Relaxed point defects in Mo3Si4 (I4/mmm)

Each is one defect in a periodic cell, named by the atoms that it adds and removes. Nearby atoms may have rearranged, and its site needn't be the most stable one. Unless it was free, the lattice is the bulk crystal's, which may come from another functional.

One Mo vacancy (Mo26Si36), relaxed in r2SCAN:
62
Lattice="9.5514 0 0 -4.7757 -4.7757 9.4487 0 -19.1028 18.8973" pbc="T T T"
Mo 3.187 0 0.002
Mo 6.365 0 0.002
Mo 0 -3.205 5.521
Mo 3.191 -3.191 5.55
Mo 6.36 -3.191 5.55
Si -1.598 -4.776 6.799
Si 1.598 -4.776 6.799
Si 4.776 -4.776 6.809
Si 0 -6.366 8.127
Si 3.168 -6.384 8.14
Si 6.384 -6.384 8.14
Mo 1.585 -7.966 9.433
Mo 7.966 -7.966 9.433
Mo 4.776 -7.962 9.45
Si 0 -9.551 10.743
Si 3.183 -9.551 10.743
Si 6.368 -9.551 10.743
Si 0 -6.368 10.743
Si -3.189 -6.362 10.755
Si 3.189 -6.362 10.755
Si 1.61 -11.162 12.111
Si 4.776 -11.153 12.116
Si 7.941 -11.162 12.111
Si -1.61 -7.941 12.111
Si 1.61 -7.941 12.111
Si 4.776 -7.949 12.116
Mo 0 -12.722 13.338
Mo -3.17 -9.551 13.338
Mo 3.17 -9.551 13.338
Mo 3.17 -12.722 13.366
Mo 6.381 -12.722 13.366
Mo 0 -9.551 13.358
Mo 1.57 -14.327 14.97
Mo 7.981 -14.327 14.97
Mo -1.584 -11.136 14.999
Mo 1.584 -11.136 14.999
Mo 4.776 -11.122 14.97
Si 0 -15.926 16.248
Si 3.271 -15.832 16.151
Si 6.28 -15.832 16.151
Si -3.271 -12.822 16.151
Si 3.271 -12.822 16.151
Si 0 -12.729 16.248
Si 1.608 -17.495 17.589
Si 4.776 -17.512 17.576
Si 7.943 -17.495 17.589
Si -1.591 -14.327 17.576
Si 1.591 -14.327 17.576
Si 4.776 -14.327 17.597
Mo 0 -19.103 18.903
Mo 0 -15.916 18.899
Mo 3.191 -15.912 18.881
Mo 6.361 -15.912 18.881
Si -1.587 -17.516 20.203
Si 1.587 -17.516 20.203
Si 4.776 -17.51 20.191
Si 0 -19.103 21.594
Si 3.174 -19.103 21.565
Si 6.378 -19.103 21.565
Mo -1.605 -20.708 22.814
Mo 1.605 -20.708 22.814
Mo 4.776 -20.708 22.787

One interstitial He atom (HeMo6Si8), relaxed in r2SCAN with the lattice free:
15
Lattice="-3.1889 3.1889 0 6.3791 0.0013 0 -7.9722 7.9722 -9.7568" pbc="T T T"
Si -9.548 9.57 -8.46
Si -6.395 9.564 -8.46
Si -1.594 7.938 -7.107
Si -4.782 8.009 -7.107
Mo -6.263 6.379 -5.875
Mo -3.303 6.378 -5.875
He -1.593 6.379 -4.878
Mo -1.595 4.669 -3.881
Mo -4.783 4.898 -3.881
Si 0.036 3.191 -2.65
Si 3.154 3.189 -2.65
Si -1.591 1.613 -1.296
Si 1.592 1.577 -1.296
Mo 3.199 0.01 0
Mo 3.181 3.181 0
